Relaxed point defects in SrSeCaTe (Pmmn)

Each is one defect in a periodic cell, named by the atoms that it adds and removes. Nearby atoms may have rearranged, and its site needn't be the most stable one. Unless it was free, the lattice is the bulk crystal's, which may come from another functional.

Te in place of one Ca atom (Ca11Se12Sr12Te13, charge -1, atomic moments summing to 0.6 μB), relaxed in r2SCAN+rVV10:
48
Lattice="0 6.2929 -8.9144 0 -6.2929 -8.9144 -13.3241 0 0" pbc="T T T"
Ca -9.882 -1.523 -14.76
Ca -1.146 -1.538 -14.728
Ca -5.534 -1.523 -14.616
Te -1.164 1.565 -14.503
Te -9.978 1.558 -14.445
Te -5.56 1.603 -14.422
Te -12.124 -1.868 -12.616
Te -7.779 -1.549 -12.359
Te -3.278 -1.542 -12.351
Ca -7.802 1.607 -12.164
Ca -3.316 1.618 -12.188
Te -12.458 0.63 -11.455
Se -9.995 -4.694 -10.095
Se -5.556 -4.693 -10.121
Se -1.109 -4.686 -10.1
Se -5.54 1.583 -10.107
Sr -10.042 -1.482 -9.978
Sr -5.548 -1.544 -9.979
Sr -9.986 4.713 -10.005
Sr -5.536 4.729 -9.997
Sr -1.105 4.769 -9.991
Sr -1.079 -1.547 -9.941
Se -9.719 1.666 -9.942
Se -1.388 1.744 -9.936
Sr -12.198 1.555 -8.021
Sr -12.203 -4.721 -7.859
Sr -7.778 -4.684 -7.907
Sr -3.354 -4.689 -7.921
Se -7.766 -1.551 -7.777
Se -3.34 -1.547 -7.772
Sr -7.68 1.583 -7.823
Sr -3.426 1.586 -7.809
Se -12.2 4.715 -7.824
Se -7.699 4.747 -7.8
Se -3.369 4.747 -7.782
Se -12.209 -1.592 -7.744
Ca -10.019 -1.62 -5.683
Ca -5.553 -1.559 -5.719
Ca -1.075 -1.618 -5.685
Te -10.019 1.585 -5.528
Te -1.084 1.574 -5.537
Te -5.558 1.612 -5.419
Te -7.759 -1.536 -3.458
Te -3.33 -1.53 -3.463
Te -12.217 -1.699 -3.418
Ca -12.217 1.352 -3.231
Ca -7.822 1.601 -3.226
Ca -3.292 1.604 -3.238

Te in place of one Ca atom (Ca11Se12Sr12Te13, charge -3, atomic moments summing to 0.6 μB), relaxed in r2SCAN+rVV10:
48
Lattice="0 6.2929 -8.9144 0 -6.2929 -8.9144 -13.3241 0 0" pbc="T T T"
Ca -5.552 -1.6 -14.638
Ca -10.038 -1.537 -14.618
Ca -1.068 -1.534 -14.618
Te -9.938 1.563 -14.508
Te -1.164 1.569 -14.497
Te -5.555 1.51 -14.387
Te -7.761 -1.634 -12.371
Te -3.347 -1.633 -12.37
Te -12.215 -1.416 -12.344
Ca -7.848 1.515 -12.118
Ca -3.271 1.515 -12.12
Te -12.18 2.492 -11.41
Se -9.988 -4.751 -10.087
Se -5.552 -4.757 -10.123
Se -1.117 -4.749 -10.086
Se -5.556 1.552 -10.096
Sr -10.108 4.525 -10.068
Sr -0.986 4.51 -10.077
Sr -9.985 -1.589 -9.978
Sr -5.555 -1.58 -9.963
Sr -1.121 -1.582 -9.982
Sr -5.551 4.668 -9.975
Se -9.532 1.332 -9.801
Se -1.567 1.347 -9.818
Sr -12.213 1.575 -8.187
Sr -7.763 -4.779 -7.917
Sr -3.34 -4.778 -7.915
Sr -12.217 -4.749 -7.872
Se -12.217 -1.596 -7.823
Se -7.743 4.686 -7.784
Se -3.36 4.688 -7.786
Se -7.704 -1.647 -7.738
Se -3.404 -1.643 -7.743
Sr -7.615 1.552 -7.733
Sr -3.485 1.554 -7.742
Se -12.215 4.736 -7.747
Ca -9.996 -1.597 -5.76
Ca -1.12 -1.594 -5.768
Ca -5.553 -1.665 -5.692
Te -10.002 1.622 -5.576
Te -1.102 1.624 -5.58
Te -5.549 1.506 -5.319
Te -12.229 -1.043 -3.719
Te -7.788 -1.613 -3.444
Te -3.318 -1.613 -3.444
Ca -7.868 1.528 -3.225
Ca -3.234 1.528 -3.223
Ca -12.215 1.847 -3.248

Sr in place of one Se atom (Ca12Se11Sr13Te12, charge +2), relaxed in r2SCAN+rVV10:
48
Lattice="0 6.2929 -8.9144 0 -6.2929 -8.9144 -13.3241 0 0" pbc="T T T"
Ca -10.012 -1.577 -14.616
Ca -5.551 -1.573 -14.594
Ca -1.092 -1.577 -14.617
Te -10.093 1.754 -14.554
Te -1.01 1.755 -14.553
Te -5.552 1.589 -14.464
Te -12.215 -1.567 -12.403
Te -7.8 -1.57 -12.399
Te -3.303 -1.569 -12.399
Ca -12.214 1.568 -12.186
Ca -7.736 1.56 -12.178
Ca -3.369 1.562 -12.176
Se -9.961 -4.737 -10.187
Se -1.141 -4.737 -10.188
Se -9.964 1.577 -10.185
Se -1.139 1.577 -10.185
Se -5.554 -4.703 -10.111
Se -5.554 1.562 -10.113
Sr -9.985 -1.577 -10.015
Sr -5.552 -1.569 -10.017
Sr -1.12 -1.578 -10.015
Sr -9.947 4.706 -9.974
Sr -1.16 4.707 -9.974
Sr -5.548 4.722 -9.667
Sr -12.214 -4.948 -8.143
Sr -12.214 1.716 -8.11
Sr -7.773 -4.71 -7.951
Sr -3.331 -4.712 -7.954
Sr -7.774 1.569 -7.951
Sr -3.331 1.57 -7.954
Se -7.712 -1.571 -7.812
Se -3.393 -1.571 -7.812
Se -12.215 4.69 -7.801
Se -7.842 4.723 -7.683
Se -3.261 4.723 -7.681
Sr -12.216 -1.714 -6.502
Ca -5.552 -1.575 -5.75
Te -10.073 1.422 -5.621
Te -1.031 1.421 -5.621
Te -5.552 1.557 -5.55
Ca -9.272 -1.546 -5.432
Ca -1.837 -1.547 -5.431
Te -12.214 -1.564 -3.389
Ca -12.213 1.584 -3.283
Ca -7.733 1.59 -3.262
Ca -3.372 1.59 -3.261
Te -7.524 -1.575 -3.192
Te -3.577 -1.574 -3.195

Sr in place of one Se atom (Ca12Se11Sr13Te12, charge +4), loosely relaxed in r2SCAN+rVV10:
48
Lattice="0 6.2929 -8.9144 0 -6.2929 -8.9144 -13.3241 0 0" pbc="T T T"
Ca -10.026 -1.602 -14.612
Ca -5.551 -1.571 -14.647
Ca -1.079 -1.603 -14.614
Te -10.14 1.871 -14.603
Te -0.963 1.873 -14.602
Te -5.551 1.608 -14.473
Te -7.765 -1.568 -12.486
Te -3.339 -1.568 -12.483
Te -12.215 -1.57 -12.327
Ca -12.213 1.569 -12.166
Ca -7.705 1.578 -12.173
Ca -3.4 1.579 -12.173
Se -9.985 -4.677 -10.173
Se -1.117 -4.678 -10.175
Sr -9.799 -1.574 -10.157
Sr -1.306 -1.574 -10.157
Se -9.981 1.528 -10.174
Se -1.121 1.528 -10.176
Se -5.552 -4.695 -10.117
Sr -5.554 -1.568 -10.056
Se -5.552 1.558 -10.116
Sr -9.894 4.71 -9.934
Sr -1.207 4.71 -9.938
Sr -5.552 4.724 -9.613
Sr -12.214 -5.039 -8.154
Sr -12.214 1.811 -8.131
Sr -7.76 -4.709 -7.959
Sr -3.344 -4.71 -7.961
Sr -7.759 1.57 -7.956
Sr -3.344 1.571 -7.957
Se -7.726 -1.569 -7.86
Se -3.383 -1.569 -7.864
Se -12.214 4.688 -7.74
Se -7.866 4.724 -7.65
Se -3.236 4.724 -7.654
Sr -12.217 -1.717 -6.221
Ca -5.555 -1.573 -5.763
Te -10.135 1.3 -5.677
Te -0.968 1.295 -5.676
Te -5.552 1.542 -5.558
Ca -9.129 -1.544 -5.433
Ca -1.982 -1.546 -5.439
Ca -12.212 1.574 -3.271
Ca -7.708 1.576 -3.259
Ca -3.397 1.576 -3.258
Te -12.21 -1.566 -3.231
Te -7.505 -1.572 -3.147
Te -3.598 -1.571 -3.147

Sr in place of one Se atom (Ca12Se11Sr13Te12, charge +3, atomic moments summing to 0.2 μB), loosely relaxed in r2SCAN+rVV10:
48
Lattice="0 6.2929 -8.9144 0 -6.2929 -8.9144 -13.3241 0 0" pbc="T T T"
Ca -10.02 -1.588 -14.622
Ca -5.551 -1.571 -14.597
Ca -1.083 -1.588 -14.622
Te -10.121 1.821 -14.588
Te -0.983 1.823 -14.587
Te -5.553 1.598 -14.474
Te -12.213 -1.563 -12.39
Te -7.799 -1.566 -12.424
Te -3.305 -1.566 -12.423
Ca -12.213 1.574 -12.18
Ca -7.717 1.566 -12.172
Ca -3.387 1.566 -12.172
Se -9.972 -4.713 -10.191
Se -1.131 -4.713 -10.191
Se -9.972 1.557 -10.189
Se -1.131 1.557 -10.19
Se -5.552 -4.697 -10.109
Sr -9.934 -1.575 -10.064
Sr -1.169 -1.575 -10.064
Se -5.552 1.56 -10.11
Sr -5.552 -1.568 -10.032
Sr -9.922 4.703 -9.955
Sr -1.183 4.703 -9.957
Sr -5.553 4.724 -9.631
Sr -12.213 -4.997 -8.169
Sr -12.213 1.727 -8.123
Sr -7.772 -4.708 -7.96
Sr -3.333 -4.709 -7.96
Sr -7.772 1.573 -7.958
Sr -3.332 1.573 -7.958
Se -7.734 -1.568 -7.823
Se -3.37 -1.568 -7.824
Se -12.214 4.676 -7.784
Se -7.852 4.727 -7.662
Se -3.252 4.727 -7.663
Sr -12.216 -1.782 -6.402
Ca -5.553 -1.575 -5.751
Te -1.005 1.369 -5.65
Te -10.098 1.371 -5.649
Te -5.553 1.55 -5.56
Ca -9.212 -1.532 -5.406
Ca -1.895 -1.533 -5.405
Te -12.212 -1.556 -3.335
Ca -12.213 1.585 -3.29
Ca -7.718 1.59 -3.258
Ca -3.386 1.59 -3.258
Te -7.512 -1.573 -3.164
Te -3.595 -1.572 -3.163

Sr in place of one Te atom (Ca12Se12Sr13Te11, charge +2), relaxed in r2SCAN+rVV10:
48
Lattice="0 6.2929 -8.9144 0 -6.2929 -8.9144 -13.3241 0 0" pbc="T T T"
Ca -10.01 -1.574 -14.587
Ca -5.544 -1.574 -14.597
Ca -1.098 -1.575 -14.596
Te -5.556 1.588 -14.375
Te -10.079 1.744 -14.296
Te -1.03 1.735 -14.296
Te -7.831 -1.576 -12.392
Te -3.259 -1.575 -12.39
Te -12.215 -1.576 -12.298
Ca -7.77 1.572 -12.098
Ca -3.339 1.574 -12.097
Ca -12.23 1.423 -11.918
Sr -5.535 -1.575 -10.158
Se -5.554 -4.74 -10.07
Se -5.554 1.59 -10.07
Se -9.983 -4.704 -10.008
Se -1.132 -4.7 -10
Se -9.985 1.556 -10.009
Se -1.13 1.552 -10.001
Sr -9.963 -1.575 -9.942
Sr -1.138 -1.575 -9.926
Sr -10.059 4.719 -9.875
Sr -5.56 4.717 -9.927
Sr -1.042 4.719 -9.914
Se -7.557 -1.575 -7.956
Sr -7.741 -4.757 -7.865
Sr -3.364 -4.756 -7.86
Se -3.516 -1.575 -7.923
Sr -7.742 1.607 -7.866
Sr -3.363 1.605 -7.859
Sr -12.217 -4.727 -7.845
Sr -12.217 1.575 -7.845
Se -7.808 4.717 -7.715
Se -3.295 4.717 -7.727
Se -12.204 -1.576 -7.615
Se -12.216 4.716 -7.648
Ca -9.401 -1.576 -6.018
Ca -1.67 -1.576 -5.954
Ca -5.549 -1.573 -5.675
Te -5.556 1.558 -5.462
Te -10.08 1.398 -5.379
Te -1.028 1.406 -5.381
Sr -12.129 -1.568 -4.487
Te -7.831 -1.576 -3.386
Te -3.32 -1.576 -3.378
Ca -7.77 1.569 -3.183
Ca -3.339 1.568 -3.183
Ca -12.231 1.719 -2.999

Sr in place of one Te atom (Ca12Se12Sr13Te11, charge +4), loosely relaxed in r2SCAN+rVV10:
48
Lattice="0 6.2929 -8.9144 0 -6.2929 -8.9144 -13.3241 0 0" pbc="T T T"
Ca -10.025 -1.609 -14.585
Ca -1.079 -1.605 -14.585
Ca -5.552 -1.584 -14.546
Te -5.552 1.594 -14.379
Te -0.983 1.848 -14.27
Te -10.122 1.85 -14.267
Te -7.871 -1.578 -12.417
Te -3.233 -1.581 -12.418
Te -12.214 -1.595 -12.341
Ca -7.748 1.569 -12.099
Ca -3.355 1.567 -12.099
Ca -12.214 1.308 -11.953
Sr -5.55 -1.583 -10.224
Se -5.552 -4.751 -10.069
Se -5.552 1.587 -10.072
Se -10.019 -4.785 -10.047
Se -1.082 -4.786 -10.049
Sr -9.947 -1.589 -9.953
Sr -1.157 -1.589 -9.951
Se -10.019 1.61 -10.049
Se -1.083 1.61 -10.049
Sr -5.552 4.711 -9.86
Sr -9.866 4.706 -9.751
Sr -1.234 4.706 -9.751
Se -7.542 -1.584 -7.995
Se -3.562 -1.585 -7.995
Sr -12.214 -4.736 -7.871
Sr -7.727 -4.744 -7.873
Sr -3.376 -4.744 -7.875
Sr -12.213 1.558 -7.868
Sr -7.724 1.58 -7.88
Sr -3.378 1.576 -7.88
Se -12.213 -1.585 -7.768
Se -12.213 4.707 -7.733
Se -7.787 4.71 -7.635
Se -3.316 4.708 -7.635
Ca -9.225 -1.569 -5.939
Ca -1.881 -1.572 -5.94
Ca -5.553 -1.583 -5.684
Te -5.552 1.533 -5.466
Te -10.112 1.292 -5.364
Te -0.988 1.292 -5.362
Sr -12.216 -1.635 -4.869
Te -7.79 -1.58 -3.311
Te -3.311 -1.582 -3.31
Ca -7.747 1.563 -3.183
Ca -3.355 1.562 -3.183
Ca -12.212 1.786 -3.048

Sr in place of one Te atom (Ca12Se12Sr13Te11, charge +3, atomic moments summing to 0.2 μB), loosely relaxed in r2SCAN+rVV10:
48
Lattice="0 6.2929 -8.9144 0 -6.2929 -8.9144 -13.3241 0 0" pbc="T T T"
Ca -10.021 -1.574 -14.582
Ca -5.548 -1.574 -14.589
Ca -1.082 -1.574 -14.586
Te -5.554 1.594 -14.369
Te -10.096 1.793 -14.272
Te -1.006 1.793 -14.27
Te -7.847 -1.575 -12.408
Te -3.249 -1.575 -12.408
Te -12.215 -1.575 -12.307
Ca -7.761 1.576 -12.091
Ca -3.344 1.576 -12.09
Ca -12.217 1.387 -11.917
Sr -5.545 -1.575 -10.194
Se -5.552 -4.743 -10.068
Se -5.552 1.592 -10.068
Se -9.999 -4.728 -10.009
Se -1.106 -4.728 -10.007
Se -10 1.579 -10.01
Se -1.105 1.578 -10.008
Sr -9.956 -1.575 -9.944
Sr -1.144 -1.575 -9.936
Sr -5.556 4.717 -9.913
Sr -10.002 4.718 -9.84
Sr -1.103 4.718 -9.85
Se -7.546 -1.575 -7.974
Se -3.548 -1.575 -7.964
Sr -7.731 -4.752 -7.866
Sr -3.372 -4.751 -7.864
Sr -7.732 1.602 -7.866
Sr -3.371 1.601 -7.864
Sr -12.214 -4.72 -7.837
Sr -12.214 1.57 -7.838
Se -12.214 4.717 -7.67
Se -7.813 4.717 -7.694
Se -3.29 4.717 -7.698
Se -12.206 -1.575 -7.645
Ca -9.342 -1.576 -6.005
Ca -1.754 -1.576 -5.987
Ca -5.552 -1.574 -5.678
Te -5.553 1.551 -5.455
Te -10.096 1.349 -5.357
Te -1.005 1.348 -5.356
Sr -12.189 -1.568 -4.617
Te -7.832 -1.576 -3.363
Te -3.29 -1.575 -3.363
Ca -7.761 1.566 -3.176
Ca -3.343 1.566 -3.175
Ca -12.217 1.758 -3

Ca in place of one Se atom (Ca13Se11Sr12Te12, charge +2), loosely relaxed in r2SCAN+rVV10:
48
Lattice="0 6.2929 -8.9144 0 -6.2929 -8.9144 -13.3241 0 0" pbc="T T T"
Ca -9.996 -1.559 -14.618
Ca -5.552 -1.556 -14.596
Ca -1.109 -1.56 -14.619
Te -10.082 1.748 -14.555
Te -1.021 1.747 -14.556
Te -5.554 1.598 -14.465
Te -12.214 -1.536 -12.381
Te -7.807 -1.538 -12.376
Te -3.297 -1.537 -12.376
Ca -7.738 1.581 -12.17
Ca -3.366 1.581 -12.17
Ca -12.214 1.564 -12.132
Se -9.972 -4.756 -10.186
Se -1.131 -4.756 -10.185
Se -9.987 1.554 -10.152
Se -1.116 1.554 -10.152
Se -5.553 -4.675 -10.11
Se -5.553 1.601 -10.116
Sr -10.003 -1.593 -9.962
Sr -1.101 -1.593 -9.962
Sr -5.551 -1.532 -10.018
Sr -9.954 4.66 -9.997
Sr -1.152 4.66 -9.995
Sr -5.553 4.755 -9.737
Sr -12.213 -5.116 -8.195
Sr -7.768 -4.694 -7.957
Sr -3.337 -4.694 -7.958
Sr -12.214 1.513 -7.964
Sr -7.763 1.609 -7.95
Sr -3.34 1.608 -7.95
Se -7.712 -1.544 -7.811
Se -3.391 -1.544 -7.811
Se -12.214 4.567 -7.82
Se -7.831 4.755 -7.713
Se -3.275 4.755 -7.713
Ca -12.215 -2.365 -6.421
Ca -5.551 -1.564 -5.745
Te -9.999 1.578 -5.557
Te -5.553 1.577 -5.55
Te -1.104 1.577 -5.556
Ca -9.369 -1.392 -5.506
Ca -1.735 -1.392 -5.503
Te -12.217 -1.53 -3.518
Te -7.579 -1.562 -3.255
Te -3.526 -1.561 -3.253
Ca -12.214 1.622 -3.308
Ca -7.723 1.619 -3.257
Ca -3.381 1.619 -3.256

Ca in place of one Se atom (Ca13Se11Sr12Te12, charge +4), loosely relaxed in r2SCAN+rVV10:
48
Lattice="0 6.2929 -8.9144 0 -6.2929 -8.9144 -13.3241 0 0" pbc="T T T"
Ca -5.551 -1.551 -14.67
Ca -9.999 -1.602 -14.627
Ca -1.106 -1.599 -14.625
Te -10.09 1.794 -14.574
Te -1.01 1.794 -14.574
Te -5.554 1.615 -14.481
Te -7.746 -1.539 -12.47
Te -3.358 -1.54 -12.469
Te -12.213 -1.541 -12.348
Ca -7.687 1.592 -12.163
Ca -3.415 1.591 -12.166
Ca -12.215 1.54 -12.08
Se -9.996 -4.682 -10.169
Se -1.108 -4.682 -10.169
Sr -9.816 -1.571 -10.157
Sr -1.292 -1.571 -10.16
Se -5.552 -4.667 -10.124
Se -9.994 1.531 -10.144
Se -1.111 1.532 -10.142
Se -5.551 1.587 -10.111
Sr -5.549 -1.539 -10.029
Sr -9.912 4.681 -9.97
Sr -1.192 4.682 -9.969
Sr -5.555 4.753 -9.675
Sr -12.215 -5.148 -8.2
Sr -7.752 -4.694 -7.972
Sr -3.352 -4.692 -7.971
Sr -12.214 1.691 -8.016
Sr -7.755 1.605 -7.946
Sr -3.35 1.603 -7.945
Se -7.76 -1.548 -7.839
Se -3.34 -1.547 -7.837
Se -12.215 4.609 -7.777
Se -7.858 4.756 -7.696
Se -3.248 4.756 -7.698
Ca -12.216 -2.441 -6.111
Ca -5.55 -1.562 -5.76
Te -10.06 1.475 -5.604
Te -1.045 1.477 -5.604
Te -5.553 1.565 -5.557
Ca -9.264 -1.424 -5.447
Ca -1.839 -1.424 -5.442
Te -12.217 -1.531 -3.393
Ca -12.215 1.625 -3.296
Ca -7.704 1.607 -3.266
Ca -3.4 1.609 -3.266
Te -7.535 -1.561 -3.201
Te -3.57 -1.559 -3.199

Ca in place of one Se atom (Ca13Se11Sr12Te12, charge +3, atomic moments summing to 0.2 μB), loosely relaxed in r2SCAN+rVV10:
48
Lattice="0 6.2929 -8.9144 0 -6.2929 -8.9144 -13.3241 0 0" pbc="T T T"
Ca -9.996 -1.579 -14.627
Ca -5.552 -1.555 -14.619
Ca -1.109 -1.578 -14.627
Te -10.082 1.766 -14.569
Te -1.022 1.766 -14.568
Te -5.554 1.606 -14.474
Te -12.214 -1.534 -12.371
Te -7.791 -1.533 -12.411
Te -3.314 -1.533 -12.411
Ca -7.714 1.587 -12.164
Ca -3.391 1.587 -12.164
Ca -12.214 1.554 -12.104
Se -9.982 -4.724 -10.183
Se -1.121 -4.724 -10.183
Se -5.553 -4.67 -10.118
Se -9.993 1.545 -10.147
Se -1.111 1.545 -10.147
Se -5.553 1.596 -10.113
Sr -9.931 -1.585 -10.039
Sr -1.172 -1.584 -10.039
Sr -5.552 -1.534 -10.023
Sr -9.933 4.669 -9.984
Sr -1.171 4.669 -9.983
Sr -5.552 4.756 -9.711
Sr -12.214 -5.134 -8.212
Sr -7.758 -4.694 -7.967
Sr -3.347 -4.694 -7.968
Sr -12.213 1.578 -7.981
Sr -7.758 1.61 -7.948
Sr -3.346 1.61 -7.948
Se -7.74 -1.544 -7.82
Se -3.364 -1.544 -7.82
Se -12.214 4.578 -7.807
Se -7.839 4.758 -7.706
Se -3.266 4.758 -7.706
Ca -12.214 -2.454 -6.266
Ca -5.552 -1.563 -5.75
Te -10.021 1.537 -5.578
Te -1.081 1.537 -5.578
Te -5.553 1.572 -5.554
Ca -9.323 -1.398 -5.473
Ca -1.782 -1.398 -5.472
Te -12.214 -1.523 -3.478
Ca -12.214 1.628 -3.31
Ca -7.715 1.619 -3.263
Ca -3.39 1.618 -3.262
Te -7.56 -1.559 -3.233
Te -3.545 -1.559 -3.232

Ca in place of one Te atom (Ca13Se12Sr12Te11, charge +2), relaxed in r2SCAN+rVV10:
48
Lattice="0 6.2929 -8.9144 0 -6.2929 -8.9144 -13.3241 0 0" pbc="T T T"
Ca -10.003 -1.564 -14.607
Ca -5.55 -1.566 -14.603
Ca -1.099 -1.563 -14.608
Te -5.55 1.591 -14.388
Te -10.09 1.763 -14.286
Te -1.013 1.765 -14.285
Te -7.831 -1.552 -12.381
Te -3.268 -1.551 -12.38
Te -12.213 -1.727 -12.298
Ca -7.758 1.584 -12.101
Ca -3.345 1.585 -12.099
Ca -12.215 1.222 -11.88
Se -5.552 -4.709 -10.064
Sr -5.55 -1.553 -10.12
Se -5.552 1.611 -10.082
Se -9.993 -4.741 -10.04
Se -1.109 -4.741 -10.041
Se -9.994 1.526 -10.014
Se -1.109 1.526 -10.014
Sr -10.062 4.699 -9.96
Sr -1.042 4.699 -9.959
Sr -9.97 -1.62 -9.925
Sr -1.131 -1.621 -9.922
Sr -5.551 4.748 -9.92
Sr -12.214 -4.743 -7.887
Sr -7.756 -4.733 -7.869
Sr -3.345 -4.734 -7.87
Se -7.609 -1.566 -7.91
Se -3.494 -1.565 -7.907
Sr -7.734 1.628 -7.884
Sr -3.368 1.629 -7.886
Sr -12.214 1.576 -7.82
Se -12.212 4.729 -7.698
Se -7.818 4.743 -7.743
Se -3.286 4.744 -7.742
Se -12.211 -1.578 -7.505
Ca -9.457 -1.434 -5.922
Ca -1.644 -1.434 -5.919
Ca -5.553 -1.57 -5.684
Te -5.55 1.566 -5.475
Te -10.009 1.531 -5.441
Te -1.095 1.531 -5.44
Ca -12.211 -2.196 -4.578
Te -7.777 -1.564 -3.382
Te -3.327 -1.563 -3.384
Ca -7.756 1.586 -3.196
Ca -3.348 1.586 -3.194
Ca -12.213 1.486 -3.142

Ca in place of one Te atom (Ca13Se12Sr12Te11, charge +4), loosely relaxed in r2SCAN+rVV10:
48
Lattice="0 6.2929 -8.9144 0 -6.2929 -8.9144 -13.3241 0 0" pbc="T T T"
Ca -10.038 -1.574 -14.574
Ca -1.064 -1.578 -14.572
Ca -5.554 -1.574 -14.539
Te -5.552 1.601 -14.373
Te -10.145 1.919 -14.256
Te -0.957 1.916 -14.255
Te -7.869 -1.575 -12.413
Te -3.244 -1.574 -12.418
Te -12.212 -1.575 -12.333
Ca -7.74 1.578 -12.081
Ca -3.361 1.582 -12.081
Ca -12.213 1.364 -11.948
Sr -5.554 -1.574 -10.198
Se -10.01 -4.773 -10.041
Se -1.093 -4.772 -10.041
Se -5.552 -4.735 -10.046
Sr -1.175 -1.576 -9.958
Se -10.01 1.62 -10.041
Se -5.552 1.586 -10.047
Se -1.092 1.621 -10.041
Sr -9.936 -1.577 -9.944
Sr -9.877 4.717 -9.778
Sr -5.541 4.718 -9.78
Sr -1.226 4.718 -9.778
Se -7.548 -1.575 -7.972
Se -3.556 -1.575 -7.975
Sr -12.214 -4.719 -7.883
Sr -7.735 -4.725 -7.864
Sr -3.368 -4.729 -7.864
Se -12.231 -1.574 -7.869
Sr -12.213 1.569 -7.88
Sr -7.735 1.577 -7.863
Sr -3.369 1.581 -7.865
Se -12.213 4.719 -7.73
Se -7.813 4.718 -7.617
Se -3.285 4.719 -7.613
Ca -9.122 -1.572 -5.822
Ca -1.961 -1.57 -5.838
Ca -5.545 -1.575 -5.677
Te -5.552 1.543 -5.459
Te -10.145 1.226 -5.341
Te -0.96 1.235 -5.343
Ca -12.211 -1.589 -5.169
Te -3.382 -1.574 -3.257
Te -7.703 -1.575 -3.245
Ca -7.741 1.564 -3.165
Ca -3.362 1.563 -3.165
Ca -12.214 1.775 -3.036

Ca in place of one Te atom (Ca13Se12Sr12Te11, charge +3, atomic moments summing to 0.2 μB), relaxed in r2SCAN+rVV10:
48
Lattice="0 6.2929 -8.9144 0 -6.2929 -8.9144 -13.3241 0 0" pbc="T T T"
Ca -10.005 -1.583 -14.594
Ca -5.551 -1.561 -14.587
Ca -1.097 -1.583 -14.595
Te -5.551 1.599 -14.383
Te -10.093 1.79 -14.275
Te -1.009 1.791 -14.274
Te -7.839 -1.547 -12.387
Te -3.264 -1.546 -12.387
Te -12.213 -1.711 -12.303
Ca -7.744 1.588 -12.091
Ca -3.359 1.588 -12.09
Ca -12.213 1.207 -11.864
Se -5.552 -4.709 -10.066
Sr -5.551 -1.551 -10.147
Se -5.552 1.617 -10.076
Se -10.007 -4.758 -10.049
Se -1.095 -4.759 -10.049
Se -10.009 1.551 -10.016
Se -1.093 1.551 -10.016
Sr -9.956 -1.619 -9.932
Sr -1.147 -1.619 -9.931
Sr -9.992 4.699 -9.891
Sr -1.111 4.699 -9.89
Sr -5.551 4.752 -9.906
Sr -12.213 -4.763 -7.906
Sr -7.741 -4.727 -7.876
Sr -3.361 -4.727 -7.877
Se -7.59 -1.564 -7.93
Se -3.512 -1.564 -7.929
Sr -7.726 1.628 -7.881
Sr -3.376 1.628 -7.881
Sr -12.213 1.575 -7.807
Se -12.213 4.724 -7.709
Se -7.813 4.746 -7.715
Se -3.29 4.746 -7.715
Se -12.212 -1.576 -7.542
Ca -9.392 -1.427 -5.929
Ca -1.71 -1.426 -5.928
Ca -5.551 -1.568 -5.684
Te -5.551 1.565 -5.471
Te -10.022 1.497 -5.418
Te -1.081 1.498 -5.417
Ca -12.212 -2.296 -4.79
Te -7.79 -1.559 -3.365
Te -3.313 -1.559 -3.365
Ca -7.746 1.59 -3.191
Ca -3.356 1.591 -3.19
Ca -12.213 1.549 -3.137

Te in place of one Ca atom (Ca23Se24Sr24Te25, charge +2), relaxed in r2SCAN+rVV10:
96
Lattice="0 12.5857 -8.9144 0 12.5857 8.9144 13.3241 0 -8.9144" pbc="T T T"
Ca 12.184 10.964 -14.63
Te 12.305 14.16 -14.281
Te 10.009 11.025 -12.328
Ca 9.984 7.866 -12.141
Ca 9.936 14.159 -12.104
Se 12.279 14.159 -10.16
Se 7.773 7.866 -10.071
Se 12.229 7.875 -10.089
Se 7.776 14.159 -10.065
Se 12.229 20.442 -10.09
Sr 12.213 4.724 -9.946
Sr 3.333 11.008 -9.946
Sr 7.772 11.001 -9.941
Sr 12.203 10.99 -9.919
Sr 7.772 17.317 -9.941
Sr 12.203 17.327 -9.92
Sr 5.548 7.866 -7.885
Sr 9.998 7.866 -7.885
Sr 1.11 14.158 -7.94
Sr 5.57 14.158 -7.928
Sr 9.976 14.159 -7.863
Sr 9.998 20.451 -7.885
Se 10.006 4.698 -7.74
Se 1.11 11.031 -7.732
Se 5.539 11.034 -7.74
Se 9.996 11.021 -7.748
Se 5.539 17.284 -7.74
Se 9.997 17.296 -7.749
Se 10.006 23.619 -7.74
Ca 7.771 4.725 -5.678
Ca 12.184 4.767 -5.716
Ca 3.36 10.964 -5.717
Ca 7.773 11.007 -5.678
Ca 12.212 11.014 -5.686
Ca 7.773 17.311 -5.678
Ca 12.212 17.302 -5.686
Ca 3.361 17.354 -5.716
Ca 7.772 23.592 -5.678
Te 7.814 1.572 -5.508
Te 3.316 7.87 -5.477
Te 7.773 7.866 -5.503
Te 12.228 7.86 -5.478
Te 7.734 14.159 -5.507
Te 12.208 14.158 -5.506
Te 3.316 20.447 -5.477
Te 7.774 20.452 -5.504
Te 12.229 20.456 -5.478
Te 3.237 14.16 -5.371
Te 1.111 4.706 -3.418
Te 5.554 4.717 -3.415
Te 10.009 4.709 -3.414
Te 5.535 11.025 -3.415
Te 9.991 11.016 -3.416
Te 1.11 11.137 -3.448
Te 1.11 17.18 -3.448
Te 5.537 17.294 -3.414
Te 9.991 17.302 -3.416
Te 5.554 23.602 -3.416
Te 1.111 14.158 -3.321
Ca 5.558 1.573 -3.235
Ca 1.111 7.803 -3.214
Ca 5.563 7.866 -3.226
Ca 9.984 7.867 -3.226
Ca 5.61 14.159 -3.194
Ca 9.987 14.159 -3.235
Ca 1.111 20.515 -3.214
Ca 5.564 20.453 -3.226
Se 3.335 1.573 -1.152
Se 3.317 7.874 -1.175
Se 7.773 7.866 -1.157
Se 3.27 14.159 -1.247
Se 12.21 14.159 -1.153
Se 3.317 20.443 -1.175
Se 7.768 14.159 -1.15
Sr 3.333 4.723 -1.031
Sr 3.343 10.99 -1.005
Sr 7.773 11.002 -1.027
Sr 12.213 11.007 -1.032
Sr 3.343 17.328 -1.006
Sr 7.773 17.316 -1.027
Sr 1.111 7.864 1.031
Sr 5.547 7.866 1.03
Sr 1.111 14.158 1.037
Sr 9.975 14.159 0.984
Sr 1.111 20.452 1.03
Sr 5.569 14.159 1.054
Se 1.11 4.7 1.183
Se 1.111 11.016 1.157
Se 5.549 11.021 1.166
Se 1.111 17.301 1.156
Se 5.549 17.297 1.166
Ca 3.334 11.014 3.229
Ca 3.334 17.303 3.229
Te 3.337 14.158 3.409
Te 1.111 11.028 5.495
Ca 1.11 14.159 5.679
